Relaxed structures: Fm-3m LiCl(100) on Fm-3m CaO(100)

8 cells of LiCl(100) on 9 of CaO(100), with [010] along [011]; the film is strained by +0.0% and +0.0% in the plane and +0.2% along its normal. The learned potential PET-MAD placed the film on the substrate, for up to three pairs of terminations. DFT then relaxed up to 6 Å on each side of the interface, with the rest of the substrate held and the rest of the film rigid, and the same atoms of each slab alone.

The interface (72 Ca, 64 Cl, 64 Li and 72 O atoms), relaxed in r2SCAN+rVV10:
272
Lattice="10.1675 0 0 0 10.1675 0 0 0 51.2" pbc="T T F"
Ca 1.696 1.692 6.721
Ca 5.085 1.692 6.721
Ca 8.474 1.692 6.721
Ca 1.696 5.081 6.721
Ca 5.085 5.081 6.721
Ca 8.474 5.081 6.721
Ca 1.696 8.47 6.721
Ca 5.085 8.47 6.721
Ca 8.474 8.47 6.721
O -0.001 3.386 6.752
O 3.389 3.386 6.752
O 6.778 3.386 6.752
O -0.001 6.775 6.752
O 3.389 6.775 6.752
O 6.778 6.775 6.752
O -0.001 10.165 6.752
O 3.389 10.165 6.752
O 6.778 10.165 6.752
O 1.694 1.694 9.097
O 5.083 1.694 9.097
O 8.472 1.694 9.097
Ca 0.001 3.388 9.087
Ca 3.39 3.388 9.087
Ca 6.779 3.388 9.087
O 1.694 5.084 9.097
O 5.083 5.084 9.097
O 8.472 5.084 9.097
Ca 0.001 6.777 9.087
Ca 3.39 6.777 9.087
Ca 6.779 6.777 9.087
O 1.694 8.473 9.097
O 5.083 8.473 9.097
O 8.472 8.473 9.097
Ca 0.001 10.166 9.087
Ca 3.39 10.166 9.087
Ca 6.779 10.166 9.087
O 0 0 11.478
O 3.389 0 11.478
O 6.778 0 11.478
Ca 1.695 1.695 11.478
Ca 5.084 1.695 11.478
Ca 8.473 1.695 11.478
O 0 3.389 11.478
O 3.389 3.389 11.478
O 6.778 3.389 11.478
Ca 1.695 5.084 11.478
Ca 5.084 5.084 11.478
Ca 8.473 5.084 11.478
O 0 6.778 11.478
O 3.389 6.778 11.478
O 6.778 6.778 11.478
Ca 1.695 8.473 11.478
Ca 5.084 8.473 11.478
Ca 8.473 8.473 11.478
Ca 0 0 13.875
Ca 3.389 0 13.875
Ca 6.778 0 13.875
O 1.695 1.695 13.875
O 5.084 1.695 13.875
O 8.473 1.695 13.875
Ca 0 3.389 13.875
Ca 3.389 3.389 13.875
Ca 6.778 3.389 13.875
O 1.695 5.084 13.875
O 5.084 5.084 13.875
O 8.473 5.084 13.875
Ca 0 6.778 13.875
Ca 3.389 6.778 13.875
Ca 6.778 6.778 13.875
O 1.695 8.473 13.875
O 5.084 8.473 13.875
O 8.473 8.473 13.875
O 0 0 16.271
O 3.389 0 16.271
O 6.778 0 16.271
Ca 1.695 1.695 16.271
Ca 5.084 1.695 16.271
Ca 8.473 1.695 16.271
O 0 3.389 16.271
O 3.389 3.389 16.271
O 6.778 3.389 16.271
Ca 1.695 5.084 16.271
Ca 5.084 5.084 16.271
Ca 8.473 5.084 16.271
O 0 6.778 16.271
O 3.389 6.778 16.271
O 6.778 6.778 16.271
Ca 1.695 8.473 16.271
Ca 5.084 8.473 16.271
Ca 8.473 8.473 16.271
Ca 0 0 18.668
Ca 3.389 0 18.668
Ca 6.778 0 18.668
O 1.695 1.695 18.668
O 5.084 1.695 18.668
O 8.473 1.695 18.668
Ca 0 3.389 18.668
Ca 3.389 3.389 18.668
Ca 6.778 3.389 18.668
O 1.695 5.084 18.668
O 5.084 5.084 18.668
O 8.473 5.084 18.668
Ca 0 6.778 18.668
Ca 3.389 6.778 18.668
Ca 6.778 6.778 18.668
O 1.695 8.473 18.668
O 5.084 8.473 18.668
O 8.473 8.473 18.668
O 10.159 0.009 21.045
Ca 8.472 1.696 21.049
O 6.785 3.383 21.042
Ca 1.691 1.687 21.053
Ca 5.086 1.703 21.052
O 0.019 3.408 21.087
O 3.363 3.404 21.076
Ca 1.696 5.089 21.062
Ca 5.091 5.077 21.05
Ca 8.465 5.082 21.052
O 0.011 6.755 21.074
O 3.389 6.779 21.088
O 6.764 6.805 21.076
Ca 1.686 8.481 21.05
Ca 5.079 8.472 21.062
Ca 8.48 8.476 21.053
O 6.759 10.149 21.087
O 3.412 10.156 21.075
O 5.092 5.075 23.317
O 1.685 8.482 23.313
Ca 3.361 0.03 23.436
Ca 6.803 0.027 23.419
Ca 10.164 0.003 23.446
O 1.691 1.683 23.359
O 5.084 1.709 23.353
O 8.47 1.697 23.357
Ca 3.413 3.362 23.433
Ca 6.778 3.389 23.444
Ca 10.141 3.365 23.418
O 8.458 5.084 23.353
Ca 3.389 6.779 23.435
Ca 6.805 6.755 23.433
Ca 10.137 6.807 23.435
O 8.485 8.476 23.359
O 1.712 5.111 23.668
O 5.057 8.456 23.67
Li 1.769 5.197 25.581
Li 4.971 8.399 25.584
Cl 4.628 0.497 26.489
Cl 9.677 0.5 26.498
Cl 2.068 2.977 26.497
Cl 7.152 3.024 26.49
Cl 9.678 5.55 26.488
Cl 4.627 5.553 26.484
Cl 7.199 8.11 26.498
Cl 2.024 8.155 26.501
Li 2.047 0.43 26.759
Li 7.179 0.524 26.837
Li 9.65 2.996 26.838
Li 4.633 3.08 26.767
Li 7.098 5.544 26.767
Li 9.748 8.129 26.759
Li 4.504 5.674 28.962
Li 2.161 8.016 28.957
Li 4.576 0.405 29.111
Cl 2.057 0.506 29.144
Cl 4.619 3.013 29.14
Li 2.095 3.103 29.119
Cl 7.165 5.558 29.141
Li 9.772 5.601 29.112
Li 7.074 8.082 29.118
Cl 9.671 8.12 29.144
Cl 7.16 0.499 29.166
Li 9.723 0.454 29.187
Cl 9.678 3.018 29.166
Li 7.119 3.057 29.201
Cl 2.052 5.555 29.177
Cl 4.622 8.125 29.177
Li 2.067 0.485 31.684
Cl 4.609 0.485 31.684
Li 7.15 0.485 31.684
Cl 9.692 0.485 31.684
Cl 2.067 3.027 31.684
Li 4.609 3.027 31.684
Cl 7.15 3.027 31.684
Li 9.692 3.027 31.684
Li 2.067 5.569 31.684
Cl 4.609 5.569 31.684
Li 7.15 5.569 31.684
Cl 9.692 5.569 31.684
Cl 2.067 8.111 31.684
Li 4.609 8.111 31.684
Cl 7.15 8.111 31.684
Li 9.692 8.111 31.684
Cl 2.067 0.485 34.231
Li 4.609 0.485 34.231
Cl 7.15 0.485 34.231
Li 9.692 0.485 34.231
Li 2.067 3.027 34.231
Cl 4.609 3.027 34.231
Li 7.15 3.027 34.231
Cl 9.692 3.027 34.231
Cl 2.067 5.569 34.231
Li 4.609 5.569 34.231
Cl 7.15 5.569 34.231
Li 9.692 5.569 34.231
Li 2.067 8.111 34.231
Cl 4.609 8.111 34.231
Li 7.15 8.111 34.231
Cl 9.692 8.111 34.231
Li 2.067 0.485 36.777
Cl 4.609 0.485 36.777
Li 7.15 0.485 36.777
Cl 9.692 0.485 36.777
Cl 2.067 3.027 36.777
Li 4.609 3.027 36.777
Cl 7.15 3.027 36.777
Li 9.692 3.027 36.777
Li 2.067 5.569 36.777
Cl 4.609 5.569 36.777
Li 7.15 5.569 36.777
Cl 9.692 5.569 36.777
Cl 2.067 8.111 36.777
Li 4.609 8.111 36.777
Cl 7.15 8.111 36.777
Li 9.692 8.111 36.777
Cl 2.067 0.485 39.323
Li 4.609 0.485 39.323
Cl 7.15 0.485 39.323
Li 9.692 0.485 39.323
Li 2.067 3.027 39.323
Cl 4.609 3.027 39.323
Li 7.15 3.027 39.323
Cl 9.692 3.027 39.323
Cl 2.067 5.569 39.323
Li 4.609 5.569 39.323
Cl 7.15 5.569 39.323
Li 9.692 5.569 39.323
Li 2.067 8.111 39.323
Cl 4.609 8.111 39.323
Li 7.15 8.111 39.323
Cl 9.692 8.111 39.323
Cl 4.608 0.483 41.842
Cl 9.692 0.483 41.842
Cl 2.066 3.025 41.842
Cl 7.15 3.025 41.842
Cl 4.608 5.567 41.842
Cl 9.692 5.567 41.842
Cl 2.066 8.109 41.842
Cl 7.15 8.109 41.842
Li 2.076 0.491 41.908
Li 7.16 0.491 41.908
Li 4.618 3.033 41.908
Li 9.702 3.033 41.908
Li 2.076 5.575 41.908
Li 7.16 5.575 41.908
Li 4.618 8.117 41.908
Li 9.702 8.117 41.908
Li 4.612 0.489 44.272
Li 9.695 0.489 44.272
Li 2.07 3.031 44.272
Li 7.153 3.031 44.272
Li 4.612 5.573 44.272
Li 9.695 5.573 44.272
Li 2.07 8.114 44.272
Li 7.153 8.114 44.272
Cl 2.07 0.484 44.447
Cl 7.153 0.484 44.447
Cl 4.611 3.026 44.447
Cl 9.695 3.026 44.447
Cl 2.07 5.568 44.447
Cl 7.153 5.568 44.447
Cl 4.611 8.11 44.447
Cl 9.695 8.11 44.447

The strained slab of Fm-3m LiCl(100) alone (64 Cl and 64 Li atoms), relaxed in r2SCAN+rVV10:
128
Lattice="10.1675 0 0 0 10.1675 0 0 0 32" pbc="T T F"
Cl 4.601 0.488 7.058
Cl 9.683 0.493 7.061
Cl 2.058 3.033 7.058
Cl 7.141 3.029 7.063
Cl 4.605 5.569 7.054
Cl 9.68 5.568 7.058
Cl 2.052 8.118 7.053
Cl 7.145 8.118 7.058
Li 2.054 0.506 7.242
Li 7.143 0.5 7.244
Li 4.601 3.033 7.242
Li 9.675 3.032 7.243
Li 2.053 5.578 7.242
Li 7.145 5.579 7.243
Li 4.599 8.121 7.244
Li 9.677 8.121 7.242
Li 4.598 0.491 9.583
Li 9.684 0.492 9.59
Li 2.058 3.035 9.584
Li 7.139 3.036 9.593
Li 4.6 5.576 9.576
Li 9.685 5.576 9.586
Li 2.057 8.117 9.575
Li 7.141 8.119 9.586
Cl 2.058 0.49 9.662
Cl 7.14 0.489 9.665
Cl 4.599 3.033 9.662
Cl 9.684 3.033 9.665
Cl 2.059 5.574 9.661
Cl 7.141 5.575 9.663
Cl 4.599 8.116 9.66
Cl 9.684 8.115 9.664
Li 2.057 0.491 12.184
Cl 4.599 0.491 12.184
Li 7.141 0.491 12.184
Cl 9.683 0.491 12.184
Cl 2.057 3.033 12.184
Li 4.599 3.033 12.184
Cl 7.141 3.033 12.184
Li 9.683 3.033 12.184
Li 2.057 5.575 12.184
Cl 4.599 5.575 12.184
Li 7.141 5.575 12.184
Cl 9.683 5.575 12.184
Cl 2.057 8.117 12.184
Li 4.599 8.117 12.184
Cl 7.141 8.117 12.184
Li 9.683 8.117 12.184
Cl 2.057 0.491 14.731
Li 4.599 0.491 14.731
Cl 7.141 0.491 14.731
Li 9.683 0.491 14.731
Li 2.057 3.033 14.731
Cl 4.599 3.033 14.731
Li 7.141 3.033 14.731
Cl 9.683 3.033 14.731
Cl 2.057 5.575 14.731
Li 4.599 5.575 14.731
Cl 7.141 5.575 14.731
Li 9.683 5.575 14.731
Li 2.057 8.117 14.731
Cl 4.599 8.117 14.731
Li 7.141 8.117 14.731
Cl 9.683 8.117 14.731
Li 2.057 0.491 17.277
Cl 4.599 0.491 17.277
Li 7.141 0.491 17.277
Cl 9.683 0.491 17.277
Cl 2.057 3.033 17.277
Li 4.599 3.033 17.277
Cl 7.141 3.033 17.277
Li 9.683 3.033 17.277
Li 2.057 5.575 17.277
Cl 4.599 5.575 17.277
Li 7.141 5.575 17.277
Cl 9.683 5.575 17.277
Cl 2.057 8.117 17.277
Li 4.599 8.117 17.277
Cl 7.141 8.117 17.277
Li 9.683 8.117 17.277
Cl 2.057 0.491 19.823
Li 4.599 0.491 19.823
Cl 7.141 0.491 19.823
Li 9.683 0.491 19.823
Li 2.057 3.033 19.823
Cl 4.599 3.033 19.823
Li 7.141 3.033 19.823
Cl 9.683 3.033 19.823
Cl 2.057 5.575 19.823
Li 4.599 5.575 19.823
Cl 7.141 5.575 19.823
Li 9.683 5.575 19.823
Li 2.057 8.117 19.823
Cl 4.599 8.117 19.823
Li 7.141 8.117 19.823
Cl 9.683 8.117 19.823
Cl 4.598 0.49 22.342
Cl 9.682 0.49 22.342
Cl 2.057 3.031 22.342
Cl 7.14 3.031 22.342
Cl 4.598 5.573 22.342
Cl 9.682 5.573 22.342
Cl 2.057 8.115 22.342
Cl 7.14 8.115 22.342
Li 2.066 0.497 22.408
Li 7.15 0.497 22.408
Li 4.608 3.039 22.408
Li 9.692 3.039 22.408
Li 2.066 5.581 22.408
Li 7.15 5.581 22.408
Li 4.608 8.123 22.408
Li 9.692 8.123 22.408
Li 4.602 0.495 24.772
Li 9.686 0.495 24.772
Li 2.06 3.037 24.772
Li 7.144 3.037 24.772
Li 4.602 5.579 24.772
Li 9.686 5.579 24.772
Li 2.06 8.121 24.772
Li 7.144 8.121 24.772
Cl 2.06 0.491 24.947
Cl 7.144 0.491 24.947
Cl 4.602 3.032 24.947
Cl 9.685 3.032 24.947
Cl 2.06 5.574 24.947
Cl 7.144 5.574 24.947
Cl 4.602 8.116 24.947
Cl 9.685 8.116 24.947
